Y3ScO (Pm-3m)

This crystal was modelled from Y3AlO (Pm-3m; itself a constructed crystal) by replacing Al by Sc.

How was it computed?
We optimised the atoms and lattice with plane-wave r2SCAN in our DFT code, keeping the symmetry. For comparison we relaxed it with the hybrid HSE06 (our DFT code).

Computing times, on virtual CPUs of a shared Intel Xeon server
Method | k-points | One run
r2SCAN (our DFT code) | 8×8×8 | 30 s on 1 CPU
MS2 (VASP) | 8×8×8 | not given
HSE06 (our DFT code) | 7×7×7 | 67 s on 4 CPUs
HISS (our DFT code) | 7×7×7 | 61 s on 4 CPUs
One run is the wall time to compute the 5-atom cell from scratch, at fixed geometry with those k-points, plus any analysis of its bands, orbitals and charges, which differs between methods.

The plasma energy is the unscreened one, from the bands' slopes on the Fermi surface, which was sampled on a fine grid of its own, and not on the k-mesh. It is not the plasmon's energy, which is shifted by transitions between bands. Among metals that have been measured, Drude fits to optical data mostly come within 10% of such values for simple and noble metals. They are up to about 40% lower for transition metals and their compounds, and lower still for strongly correlated ones. The resistivity is only the part that phonons cause in a perfect, ordered crystal, by the Boltzmann equation with harmonic phonons and no thermal expansion. In tests, half of 74 compounds measured 1.1 to 2 times r2SCAN's value, or 1.2 to 2.1 times PBEsol's, in part from their defects. A quarter measured more, carbides often several times as much, and a few about a third less than was computed. Oxides are less sure: in IrO₂, both functionals give only about a quarter of a clean crystal's value. With a mean free path under about 3 nm a real metal's resistivity begins to saturate. That is left out, and may be why PBEsol puts titanium's and vanadium's about 25% high. Vanadium's is 60% high in r2SCAN, which makes its coupling too strong. HSE06 tends to make a metal's bands too wide and its moments too large, so a GGA is often nearer to measurement.

Where are the atoms?
The crystal is cubic (Pm-3m). Its primitive cell in extended XYZ format, in Å:
5
Lattice="4.8755 0 0 0 4.8755 0 0 0 4.8755" pbc="T T T"
O 2.438 2.438 2.438
Sc 0 0 0
Y 0 2.438 2.438
Y 2.438 0 2.438
Y 2.438 2.438 0

What does the calculation predict?
Property | Method and value
Formation energy (eV/atom) | r2SCAN gives −1.206, HSE06 gives −1.116
Volume per atom (Å³) | r2SCAN gives 23.18, HSE06 gives 23.30
Resistivity from phonons at 300 K (mean over directions), in μΩ cm | r2SCAN gives 78.1
Drude plasma energy (mean over directions), in eV | r2SCAN gives 3.54

It has no band gap in r2SCAN, and the states at the Fermi level are mainly Y d and Sc d. It has none in HSE06 or HISS either. PBEsol in our DFT code disagrees on the resistivity from phonons at 300 K (mean over directions), giving 55.0 μΩ cm. Local-orbital LDA in the program CP2K disagrees on the volume per atom, giving 21.31 Å³.

What is known of its stability?
At 0 K, r2SCAN finds no imaginary vibration in a supercell of 135 atoms.